Relaxed structures from a DFT study of Al(C2H5)2(acac) adsorbed on Al/Ni-terminated NiAl(110)

They can include metastable forms and reference structures, such as a clean host or a free molecule. Learned potentials proposed many of the starting structures, and made any amorphous part.

A slab (Al57C9H17Ni56O2), relaxed in rev-vdW-DF2 with the first 56 atoms held:
141
Lattice="14.112 0 0 -4.704 11.6418 0 0 0 25" pbc="T T F"
Ni 0 0 6
Ni 7.056 0 6
Al 4.704 0.832 6
Al 11.76 0.832 6
Ni 2.352 1.663 6
Ni 9.408 1.663 6
Al 0 2.495 6
Al 7.056 2.495 6
Ni 4.704 3.326 6
Ni 11.76 3.326 6
Al 2.352 4.158 6
Al 9.408 4.158 6
Ni 0 4.989 6
Ni 7.056 4.989 6
Al -2.352 5.821 6
Al 4.704 5.821 6
Ni 2.352 6.652 6
Ni 9.408 6.652 6
Al 0 7.484 6
Al 7.056 7.484 6
Ni -2.352 8.316 6
Ni 4.704 8.316 6
Al 2.352 9.147 6
Al 9.408 9.147 6
Ni 0 9.979 6
Ni 7.056 9.979 6
Al -2.352 10.81 6
Al 4.704 10.81 6
Ni 3.528 0 8.037
Ni 10.584 0 8.037
Al 1.176 0.832 8.037
Al 8.232 0.832 8.037
Ni 5.88 1.663 8.037
Ni 12.936 1.663 8.037
Al 3.528 2.495 8.037
Al 10.584 2.495 8.037
Ni 1.176 3.326 8.037
Ni 8.232 3.326 8.037
Al -1.176 4.158 8.037
Al 5.88 4.158 8.037
Ni 3.528 4.989 8.037
Ni 10.584 4.989 8.037
Al 1.176 5.821 8.037
Al 8.232 5.821 8.037
Ni -1.176 6.652 8.037
Ni 5.88 6.652 8.037
Al 3.528 7.484 8.037
Al 10.584 7.484 8.037
Ni 1.176 8.316 8.037
Ni 8.232 8.316 8.037
Al -1.176 9.147 8.037
Al 5.88 9.147 8.037
Ni -3.528 9.979 8.037
Ni 3.528 9.979 8.037
Al 1.176 10.81 8.037
Al 8.232 10.81 8.037
Ni 0.005 0.002 10.043
Al 2.344 4.137 10.05
Ni -0.016 4.967 10.032
Ni 2.337 6.633 10.029
Ni 9.428 6.651 10.027
Al 7.089 7.507 10.027
Ni -2.353 8.306 10.042
Ni 4.72 8.341 10.025
Al 2.354 9.123 10.049
Ni -0.017 9.957 10.014
Ni 7.07 10.002 10.045
Al -2.368 10.795 10.038
Ni 7.053 0.001 10.061
Al 4.714 0.832 10.089
Al 11.763 0.847 10.06
Ni 2.372 1.656 10.072
Ni 9.397 1.709 10.06
Al 0 2.483 10.065
Al 7.028 2.488 10.12
Ni 11.757 3.334 10.051
Al 9.393 4.16 10.112
Ni 7.048 4.982 10.084
Al -2.349 5.819 10.061
Al 4.699 5.835 10.066
Al -0.01 7.466 10.06
Al 9.416 9.149 10.069
Al 4.724 10.82 10.056
Ni 4.707 3.305 10.25
Ni 5.934 6.791 11.925
Ni -1.221 11.57 11.936
Ni 10.639 0.019 11.996
Ni 12.942 1.663 11.996
Ni 1.171 3.308 11.984
Ni 3.454 4.994 11.952
Ni 10.634 5.02 11.998
Ni -1.183 6.637 11.996
Ni 1.172 8.24 11.981
Ni 8.243 8.341 11.991
Ni 3.542 9.943 11.965
Ni -3.514 9.975 11.994
Al 8.325 0.743 12.097
Ni 8.142 3.275 12.137
Al 8.281 5.863 12.129
Al 3.545 7.486 12.139
Al 1.179 10.652 12.092
Al 1.176 0.825 12.208
Ni 5.939 1.39 12.168
Al 10.591 2.511 12.184
Al -1.169 4.145 12.217
Al 5.857 4.384 12.225
Al 1.134 5.789 12.181
Al 10.587 7.492 12.209
Al -1.176 9.104 12.189
Al 5.897 9.202 12.207
Al 8.262 10.819 12.208
Al 3.5 2.483 12.38
C 7.247 3.255 13.998
C 5.308 1.466 14.11
C 6.676 1.89 14.087
O 6.156 4.237 14.056
O 4.236 2.43 14.151
H 3.052 5.517 14.218
H 7.37 1.148 14.508
H -0.712 11.454 14.599
C 4.945 0.249 14.929
H 8.727 4.562 14.898
H 1.021 11.115 14.875
H 9.092 2.831 15.055
C 8.28 3.573 15.068
Al 4.744 3.881 15.243
C 3.446 5.356 15.244
H 4.883 7.017 15.177
H 2.556 5.056 15.83
C 4.025 6.675 15.782
H 3.285 7.494 15.784
H 4.838 0.555 15.985
H 7.81 3.561 16.067
H 4.389 6.566 16.817
H 6.006 2.339 16.948
C 5.321 3.203 17.009
H 3.493 2.048 17.439
H 5.907 3.996 17.511
C 4.108 2.844 17.89
H 3.443 3.71 18.034
H 4.403 2.494 18.892

A slab (Al57C9H17Ni56O2), relaxed in rev-vdW-DF2 with the first 56 atoms held:
141
Lattice="14.112 0 0 -4.704 11.6418 0 0 0 25" pbc="T T F"
Ni 0 0 6
Ni 7.056 0 6
Al 4.704 0.832 6
Al 11.76 0.832 6
Ni 2.352 1.663 6
Ni 9.408 1.663 6
Al 0 2.495 6
Al 7.056 2.495 6
Ni 4.704 3.326 6
Ni 11.76 3.326 6
Al 2.352 4.158 6
Al 9.408 4.158 6
Ni 0 4.989 6
Ni 7.056 4.989 6
Al -2.352 5.821 6
Al 4.704 5.821 6
Ni 2.352 6.652 6
Ni 9.408 6.652 6
Al 0 7.484 6
Al 7.056 7.484 6
Ni -2.352 8.316 6
Ni 4.704 8.316 6
Al 2.352 9.147 6
Al 9.408 9.147 6
Ni 0 9.979 6
Ni 7.056 9.979 6
Al -2.352 10.81 6
Al 4.704 10.81 6
Ni 3.528 0 8.037
Ni 10.584 0 8.037
Al 1.176 0.832 8.037
Al 8.232 0.832 8.037
Ni 5.88 1.663 8.037
Ni 12.936 1.663 8.037
Al 3.528 2.495 8.037
Al 10.584 2.495 8.037
Ni 1.176 3.326 8.037
Ni 8.232 3.326 8.037
Al -1.176 4.158 8.037
Al 5.88 4.158 8.037
Ni 3.528 4.989 8.037
Ni 10.584 4.989 8.037
Al 1.176 5.821 8.037
Al 8.232 5.821 8.037
Ni -1.176 6.652 8.037
Ni 5.88 6.652 8.037
Al 3.528 7.484 8.037
Al 10.584 7.484 8.037
Ni 1.176 8.316 8.037
Ni 8.232 8.316 8.037
Al -1.176 9.147 8.037
Al 5.88 9.147 8.037
Ni -3.528 9.979 8.037
Ni 3.528 9.979 8.037
Al 1.176 10.81 8.037
Al 8.232 10.81 8.037
Ni 7.049 0.004 10.03
Ni 2.347 1.674 10.047
Ni 9.423 1.671 10.036
Ni 11.777 3.319 10.048
Al 9.435 4.152 10.05
Ni 0.006 4.964 10.028
Ni 9.433 6.662 10.012
Al -0.022 7.46 10.022
Ni -2.357 8.317 10.04
Al 9.417 9.16 10.037
Ni -0.032 9.97 10.02
Ni 9.402 11.639 10.047
Al 4.691 0.835 10.059
Al 11.765 0.822 10.067
Al 0 2.482 10.065
Al 7.057 2.482 10.055
Ni 4.675 3.357 10.061
Al 2.364 4.171 10.111
Ni 7.062 4.991 10.06
Al -2.338 5.814 10.058
Al 4.725 5.845 10.117
Ni 2.368 6.656 10.081
Al 7.047 7.475 10.088
Al 2.34 9.157 10.066
Ni 7.044 9.957 10.068
Al -2.362 10.819 10.072
Al 4.712 10.812 10.051
Ni 4.716 8.304 10.257
Ni 1.028 8.312 11.922
Ni 8.304 8.332 11.934
Ni 3.511 0.004 11.994
Ni 5.866 1.617 11.987
Ni 12.934 1.646 11.999
Ni 1.146 3.283 11.995
Ni 8.282 3.31 11.97
Ni 10.654 4.968 11.986
Ni -1.18 6.651 11.983
Ni -3.548 9.972 11.992
Ni 3.535 10.055 11.959
Ni 5.881 11.64 11.989
Al 5.947 4.037 12.098
Ni 3.617 5.064 12.138
Al 1.134 5.786 12.129
Al 8.38 5.772 12.097
Al 1.139 10.79 12.146
Al 1.169 0.817 12.209
Al 8.237 0.863 12.165
Al 3.523 2.494 12.177
Al 10.605 2.481 12.203
Al -1.153 4.143 12.213
Ni 6.116 6.502 12.169
Al 10.612 7.473 12.19
Al 3.318 7.582 12.229
Al -1.226 9.162 12.213
Al 8.226 10.809 12.207
Al 5.892 9.168 12.373
C 3.923 5.904 14.001
C 5.401 5.981 14.09
C 6.26 7.127 14.11
O 3.362 7.26 14.065
O 5.71 8.459 14.144
H 3.03 10.488 14.159
H 5.866 5.078 14.511
H 8.257 7.814 14.604
H 2.194 4.944 14.892
H 7.994 6.069 14.889
C 7.524 7.064 14.936
H 3.698 4.013 15.039
C 3.276 5.028 15.062
Al 4.179 8.476 15.241
C 3.282 10.224 15.21
H 5.054 11.516 15.287
H 2.298 10.135 15.709
H 8.273 0.686 15.816
C 4.105 11.364 15.83
H 7.266 7.274 15.989
H 3.447 5.457 16.065
H 4.364 11.153 16.88
H 5.082 6.721 16.973
C 4.623 7.724 17.014
H 5.409 8.377 17.442
H 2.609 7.053 17.606
C 3.415 7.71 17.971
H 2.976 8.714 18.08
H 3.681 7.362 18.982

A slab (Al57C9H17Ni56O2), relaxed in rev-vdW-DF2 with the first 56 atoms held:
141
Lattice="14.112 0 0 -4.704 11.6418 0 0 0 25" pbc="T T F"
Ni 0 0 6
Ni 7.056 0 6
Al 4.704 0.832 6
Al 11.76 0.832 6
Ni 2.352 1.663 6
Ni 9.408 1.663 6
Al 0 2.495 6
Al 7.056 2.495 6
Ni 4.704 3.326 6
Ni 11.76 3.326 6
Al 2.352 4.158 6
Al 9.408 4.158 6
Ni 0 4.989 6
Ni 7.056 4.989 6
Al -2.352 5.821 6
Al 4.704 5.821 6
Ni 2.352 6.652 6
Ni 9.408 6.652 6
Al 0 7.484 6
Al 7.056 7.484 6
Ni -2.352 8.316 6
Ni 4.704 8.316 6
Al 2.352 9.147 6
Al 9.408 9.147 6
Ni 0 9.979 6
Ni 7.056 9.979 6
Al -2.352 10.81 6
Al 4.704 10.81 6
Ni 3.528 0 8.037
Ni 10.584 0 8.037
Al 1.176 0.832 8.037
Al 8.232 0.832 8.037
Ni 5.88 1.663 8.037
Ni 12.936 1.663 8.037
Al 3.528 2.495 8.037
Al 10.584 2.495 8.037
Ni 1.176 3.326 8.037
Ni 8.232 3.326 8.037
Al -1.176 4.158 8.037
Al 5.88 4.158 8.037
Ni 3.528 4.989 8.037
Ni 10.584 4.989 8.037
Al 1.176 5.821 8.037
Al 8.232 5.821 8.037
Ni -1.176 6.652 8.037
Ni 5.88 6.652 8.037
Al 3.528 7.484 8.037
Al 10.584 7.484 8.037
Ni 1.176 8.316 8.037
Ni 8.232 8.316 8.037
Al -1.176 9.147 8.037
Al 5.88 9.147 8.037
Ni -3.528 9.979 8.037
Ni 3.528 9.979 8.037
Al 1.176 10.81 8.037
Al 8.232 10.81 8.037
Al 11.775 0.847 10.048
Ni 2.36 1.669 10.031
Ni 9.413 1.672 10.016
Ni 4.708 3.313 10.045
Ni 11.763 3.34 10.037
Ni 0.001 4.99 10.046
Ni 7.044 4.977 10.029
Al 4.681 5.801 10.039
Ni 2.345 6.646 10.033
Ni -2.338 8.322 10.027
Ni -0.001 9.969 10.039
Al -2.332 10.823 10.038
Ni 2.346 11.627 10.046
Al 4.705 0.827 10.068
Al 0.011 2.5 10.057
Al 7.057 2.487 10.067
Al 2.352 4.154 10.066
Al 9.408 4.161 10.068
Al -2.353 5.827 10.07
Ni 9.394 6.676 10.058
Al 0 7.479 10.068
Al 7.056 7.484 10.097
Ni 4.718 8.307 10.088
Al 2.349 9.134 10.06
Al 9.402 9.147 10.109
Al 4.699 10.804 10.075
Ni 9.408 11.627 10.08
Ni 7.062 9.977 10.159
Ni 10.614 0.036 11.931
Ni 5.811 6.557 11.941
Ni -3.428 10.024 11.948
Ni 5.885 1.641 11.995
Ni 12.95 1.706 11.97
Ni 1.181 3.339 11.994
Ni 8.234 3.312 11.99
Ni 3.526 4.963 11.994
Ni 10.588 4.989 11.992
Ni -1.162 6.649 11.996
Ni 1.174 8.308 11.989
Ni 3.479 9.959 11.992
Ni -1.177 11.639 11.992
Al 8.247 0.841 12.149
Al 8.223 5.78 12.141
Ni 8.254 8.245 12.112
Al 1.2 0.867 12.164
Al 3.532 2.482 12.202
Al 10.59 2.498 12.199
Al 5.88 4.119 12.207
Al -1.175 4.168 12.199
Al 1.182 5.819 12.206
Al 3.495 7.443 12.183
Al 10.619 7.484 12.155
Al -1.155 9.137 12.213
Al 1.145 10.803 12.184
Al 5.85 9.115 12.266
Al 8.264 10.874 12.287
C 7.747 8.784 14.018
H 3.58 10.186 14.007
O 6.278 9.03 14.061
H 9.546 10.006 14.315
C 8.45 10.083 14.338
H 8.747 0.086 14.754
H 7.525 6.765 14.815
H 9.164 7.454 14.979
C 8.091 7.686 15.02
C 3.811 10.672 14.999
H 13.134 1.477 15.154
H 0.472 0.447 15.311
C 7.981 11.041 15.275
H 1.686 11.069 15.433
C 13.543 0.571 15.637
Al 5.483 9.776 15.581
H 5.22 6.659 15.782
O 6.808 11.025 15.812
C 2.568 10.579 15.884
H 7.856 8.018 16.048
H 3.635 7.387 16.059
H 2.291 9.532 16.083
C 4.607 7.177 16.538
H 13.504 0.731 16.724
H 2.737 11.062 16.859
C 5.288 8.466 17.042
H 4.412 6.455 17.347
H 6.24 8.218 17.541
H 4.659 8.924 17.828

A slab (Al57C9H17Ni56O2), relaxed in rev-vdW-DF2 with the first 56 atoms held:
141
Lattice="14.112 0 0 -4.704 11.6418 0 0 0 25" pbc="T T F"
Ni 0 0 6
Ni 7.056 0 6
Al 4.704 0.832 6
Al 11.76 0.832 6
Ni 2.352 1.663 6
Ni 9.408 1.663 6
Al 0 2.495 6
Al 7.056 2.495 6
Ni 4.704 3.326 6
Ni 11.76 3.326 6
Al 2.352 4.158 6
Al 9.408 4.158 6
Ni 0 4.989 6
Ni 7.056 4.989 6
Al -2.352 5.821 6
Al 4.704 5.821 6
Ni 2.352 6.652 6
Ni 9.408 6.652 6
Al 0 7.484 6
Al 7.056 7.484 6
Ni -2.352 8.316 6
Ni 4.704 8.316 6
Al 2.352 9.147 6
Al 9.408 9.147 6
Ni 0 9.979 6
Ni 7.056 9.979 6
Al -2.352 10.81 6
Al 4.704 10.81 6
Ni 3.528 0 8.037
Ni 10.584 0 8.037
Al 1.176 0.832 8.037
Al 8.232 0.832 8.037
Ni 5.88 1.663 8.037
Ni 12.936 1.663 8.037
Al 3.528 2.495 8.037
Al 10.584 2.495 8.037
Ni 1.176 3.326 8.037
Ni 8.232 3.326 8.037
Al -1.176 4.158 8.037
Al 5.88 4.158 8.037
Ni 3.528 4.989 8.037
Ni 10.584 4.989 8.037
Al 1.176 5.821 8.037
Al 8.232 5.821 8.037
Ni -1.176 6.652 8.037
Ni 5.88 6.652 8.037
Al 3.528 7.484 8.037
Al 10.584 7.484 8.037
Ni 1.176 8.316 8.037
Ni 8.232 8.316 8.037
Al -1.176 9.147 8.037
Al 5.88 9.147 8.037
Ni -3.528 9.979 8.037
Ni 3.528 9.979 8.037
Al 1.176 10.81 8.037
Al 8.232 10.81 8.037
Ni 7.066 0.015 10.047
Ni 9.412 1.661 10.045
Ni 11.764 3.311 10.029
Ni 4.7 3.361 10.048
Ni 7.057 4.997 10.046
Ni 9.4 6.639 10.036
Ni -2.362 8.294 10.039
Ni 4.72 8.315 10.027
Al 2.374 9.16 10.04
Ni 0.009 9.991 10.025
Ni 7.059 9.976 10.044
Ni 9.396 11.633 10.028
Al 4.719 0.83 10.055
Al 11.755 0.823 10.061
Ni 2.343 1.661 10.052
Al 0.011 2.5 10.104
Al 7.061 2.504 10.064
Al 2.339 4.146 10.108
Al 9.407 4.15 10.067
Ni 0.033 4.989 10.146
Al 4.696 5.825 10.094
Al 11.761 5.801 10.06
Ni 2.339 6.633 10.104
Al -0.007 7.489 10.08
Al 7.063 7.486 10.063
Al 9.403 9.139 10.067
Al -2.356 10.791 10.054
Al 4.711 10.81 10.072
Ni 1.216 8.394 11.942
Ni 12.906 1.616 11.985
Ni 5.914 1.667 11.993
Ni 8.241 3.322 11.996
Ni 10.571 4.975 11.983
Ni -1.223 6.633 11.999
Ni 5.922 6.675 11.99
Ni 8.227 8.311 11.999
Ni -3.526 9.94 11.992
Ni 3.533 9.996 11.993
Ni -1.178 11.615 11.967
Ni 5.885 11.639 11.999
Al 1.162 0.761 12.119
Al 3.593 2.416 12.081
Ni 3.484 4.929 12.109
Al 3.571 7.517 12.132
Al 8.249 0.835 12.207
Al 10.588 2.49 12.212
Ni 1.236 3.237 12.158
Al -1.201 4.107 12.165
Al 5.896 4.162 12.171
Al 8.238 5.814 12.213
Al 10.551 7.469 12.178
Al -1.161 9.148 12.153
Al 5.882 9.154 12.206
Al 1.179 10.835 12.202
Al 8.233 10.787 12.203
Al 1.153 5.94 12.292
C 2.708 4.838 14.001
H -1.339 6.757 14.043
C 2.13 3.457 14.148
O 1.606 5.821 14.093
H 2.912 2.69 14.297
H 1.417 1.001 14.898
C 0.98 3.135 14.938
H 4.208 6.155 14.877
H -0.321 1.43 15.043
H 4.599 4.424 14.962
C 3.78 5.155 15.034
C -1.191 6.804 15.158
H -0.439 8.866 15.174
C 0.703 1.715 15.333
H -2.204 8.76 15.339
O 0.166 4.005 15.441
H -2.06 6.24 15.548
Al 0.465 5.816 15.585
C -1.255 8.265 15.612
H 3.36 5.097 16.054
H 0.76 1.655 16.432
H 2.969 7.572 16.552
H -1.152 8.346 16.706
H 1.49 8.447 16.957
C 1.347 6.277 17.291
C 2.129 7.604 17.264
H 1.995 5.463 17.661
H 0.538 6.352 18.043
H 2.552 7.865 18.248
